Relaxed structures from a DFT study of these cases:
- Cu in place of one Al atom in the top plane of the Al/Ru-terminated RuAl(110) surface
- Cu in place of one Al atom 2.1 Å below the Al/Ru-terminated RuAl(110) surface
- Cu in place of one Al atom 4.2 Å below the Al/Ru-terminated RuAl(110) surface

They can include metastable forms, forms that only their symmetry keeps from distorting, and reference structures, such as a clean host or a free molecule. Many lattices were held, and may come from another functional. Learned potentials proposed many of the starting structures, and made any amorphous part.

A slab (35 Al, 1 Cu and 36 Ru atoms), relaxed in rev-vdW-DF2 with the first 24 atoms held:
72
Lattice="8.9748 0 0 -2.9916 8.4615 0 0 0 24.1" pbc="T T F"
Ru 4.487 0 5.5
Al 1.994 0.705 5.5
Ru -0.499 1.41 5.5
Al 5.983 2.115 5.5
Ru 3.49 2.821 5.5
Al 0.997 3.526 5.5
Ru -1.496 4.231 5.5
Al 4.986 4.936 5.5
Ru 2.493 5.641 5.5
Al 0 6.346 5.5
Ru -2.493 7.051 5.5
Al 3.989 7.756 5.5
Al 0 0 7.615
Ru 6.482 0.705 7.615
Al 3.989 1.41 7.615
Ru 1.496 2.115 7.615
Al -0.997 2.821 7.615
Ru 5.485 3.526 7.615
Al 2.992 4.231 7.615
Ru 0.499 4.936 7.615
Al -1.994 5.641 7.615
Ru 4.487 6.346 7.615
Al 1.994 7.051 7.615
Ru -0.499 7.756 7.615
Ru 4.489 0 9.729
Al 1.994 0.706 9.708
Ru 8.474 1.409 9.723
Al 5.983 2.117 9.709
Ru 3.49 2.82 9.725
Al 0.998 3.524 9.709
Ru -1.494 4.232 9.723
Al 4.987 4.935 9.708
Ru 2.492 5.641 9.73
Al 0 6.347 9.712
Ru -2.493 7.051 9.724
Al 3.989 7.756 9.712
Ru 6.474 0.709 11.827
Ru 1.496 2.112 11.828
Al -0.997 2.82 11.836
Ru 5.485 3.529 11.828
Ru 0.507 4.932 11.827
Al -1.99 5.642 11.834
Ru 4.485 6.336 11.827
Ru -0.496 7.767 11.827
Al 5.979 8.46 11.834
Al 3.99 1.415 11.853
Al 2.992 4.226 11.853
Al 1.995 7.051 11.856
Al 1.99 0.714 13.931
Ru 8.471 1.411 13.941
Al 5.981 2.125 13.926
Al 1 3.515 13.925
Ru -1.49 4.23 13.941
Al 4.991 4.927 13.932
Al 0 6.346 13.898
Ru -2.493 7.051 13.938
Al 3.989 7.756 13.899
Ru 3.491 2.82 13.958
Ru 2.494 5.643 13.978
Ru 1.496 8.459 13.978
Al 0.033 0.017 16.045
Ru 6.511 0.685 15.99
Ru 1.515 2.132 16.037
Ru 5.467 3.509 16.038
Ru 0.472 4.957 15.99
Al 6.949 5.623 16.045
Ru 4.491 6.388 15.992
Ru -0.499 7.715 15.991
Al 3.997 1.371 16.083
Al -0.996 2.821 16.058
Al 2.985 4.27 16.083
Cu 1.996 7.051 16.097

A slab (35 Al, 1 Cu and 36 Ru atoms), relaxed in rev-vdW-DF2 with the first 24 atoms held:
72
Lattice="8.9748 0 0 -2.9916 8.4615 0 0 0 24.1" pbc="T T F"
Ru 4.487 0 5.5
Al 1.994 0.705 5.5
Ru -0.499 1.41 5.5
Al 5.983 2.115 5.5
Ru 3.49 2.821 5.5
Al 0.997 3.526 5.5
Ru -1.496 4.231 5.5
Al 4.986 4.936 5.5
Ru 2.493 5.641 5.5
Al 0 6.346 5.5
Ru -2.493 7.051 5.5
Al 3.989 7.756 5.5
Al 0 0 7.615
Ru 6.482 0.705 7.615
Al 3.989 1.41 7.615
Ru 1.496 2.115 7.615
Al -0.997 2.821 7.615
Ru 5.485 3.526 7.615
Al 2.992 4.231 7.615
Ru 0.499 4.936 7.615
Al -1.994 5.641 7.615
Ru 4.487 6.346 7.615
Al 1.994 7.051 7.615
Ru -0.499 7.756 7.615
Ru 4.489 0.001 9.726
Al 1.994 0.705 9.711
Ru 8.474 1.409 9.724
Al 5.984 2.113 9.709
Ru 3.49 2.821 9.724
Al 0.997 3.526 9.708
Ru -1.496 4.231 9.724
Al 4.985 4.939 9.709
Ru 2.495 5.642 9.724
Al 0 6.347 9.711
Ru 6.48 7.051 9.726
Al 3.989 7.756 9.708
Ru 6.485 0.69 11.841
Al 3.988 1.407 11.837
Ru 1.494 2.12 11.829
Al 7.976 2.814 11.84
Ru 5.484 3.526 11.813
Al 2.992 4.237 11.84
Ru 0.5 4.931 11.829
Al -1.994 5.645 11.838
Ru 4.484 6.361 11.841
Ru -0.499 7.757 11.833
Al 0.003 0.004 11.852
Al 1.991 7.047 11.852
Ru 4.499 0.011 13.95
Al 1.975 0.703 13.922
Al 5.973 2.137 13.919
Ru 3.475 2.813 13.933
Al 0.997 3.525 13.933
Ru -1.482 4.238 13.932
Al 4.994 4.913 13.919
Al 0.017 6.347 13.921
Cu 3.988 7.756 13.948
Ru 8.451 1.408 13.954
Ru 2.517 5.642 13.955
Ru 6.469 7.039 13.951
Ru 6.472 0.744 15.991
Ru 1.48 2.095 16.024
Ru 5.483 3.524 16.049
Ru 0.511 4.954 16.023
Ru 4.495 6.306 15.992
Ru -0.5 7.755 16.003
Al 3.979 1.423 16.057
Al -0.996 2.846 16.064
Al 2.987 4.204 16.064
Al -1.988 5.626 16.057
Al 2.019 7.068 16.055
Al 5.955 8.443 16.056

A slab (35 Al, 1 Cu and 36 Ru atoms), relaxed in rev-vdW-DF2 with the first 24 atoms held:
72
Lattice="8.9748 0 0 -2.9916 8.4615 0 0 0 24.1" pbc="T T F"
Ru 4.487 0 5.5
Al 1.994 0.705 5.5
Ru -0.499 1.41 5.5
Al 5.983 2.115 5.5
Ru 3.49 2.821 5.5
Al 0.997 3.526 5.5
Ru -1.496 4.231 5.5
Al 4.986 4.936 5.5
Ru 2.493 5.641 5.5
Al 0 6.346 5.5
Ru -2.493 7.051 5.5
Al 3.989 7.756 5.5
Al 0 0 7.615
Ru 6.482 0.705 7.615
Al 3.989 1.41 7.615
Ru 1.496 2.115 7.615
Al -0.997 2.821 7.615
Ru 5.485 3.526 7.615
Al 2.992 4.231 7.615
Ru 0.499 4.936 7.615
Al -1.994 5.641 7.615
Ru 4.487 6.346 7.615
Al 1.994 7.051 7.615
Ru -0.499 7.756 7.615
Ru 4.487 0 9.712
Al 1.996 0.708 9.714
Ru -0.497 1.408 9.721
Al 5.983 2.117 9.712
Ru 3.489 2.827 9.738
Al 0.995 3.524 9.711
Ru -1.496 4.231 9.725
Al 4.989 4.937 9.711
Ru 2.495 5.634 9.738
Al 0 6.345 9.712
Ru -2.494 7.054 9.721
Al 3.988 7.754 9.714
Al 0 0 11.829
Ru 6.491 0.71 11.829
Al 3.992 1.398 11.835
Ru 1.514 2.131 11.835
Al -0.991 2.822 11.829
Ru 5.464 3.526 11.835
Cu 2.992 4.231 11.829
Ru 0.52 4.936 11.835
Al 6.975 5.64 11.829
Ru 4.47 6.33 11.835
Al 1.992 7.063 11.835
Ru -0.507 7.751 11.829
Ru 4.488 0 13.949
Al 1.996 0.701 13.933
Ru -0.493 1.408 13.927
Al 5.988 2.112 13.931
Ru 3.491 2.821 13.924
Al 1.001 3.527 13.937
Ru -1.495 4.231 13.919
Al 4.984 4.935 13.937
Ru 2.494 5.639 13.924
Al -0.004 6.349 13.93
Ru 6.477 7.053 13.927
Al 3.988 7.76 13.933
Al 0.001 0 16.047
Ru 6.49 0.714 16.032
Ru 1.505 2.118 16.028
Al -0.991 2.827 16.034
Ru 5.481 3.516 16.025
Al 2.992 4.231 16.045
Ru 0.504 4.945 16.024
Al 6.975 5.634 16.034
Ru 4.479 6.344 16.028
Ru -0.506 7.747 16.032
Al 3.988 1.399 16.06
Al 1.997 7.062 16.06
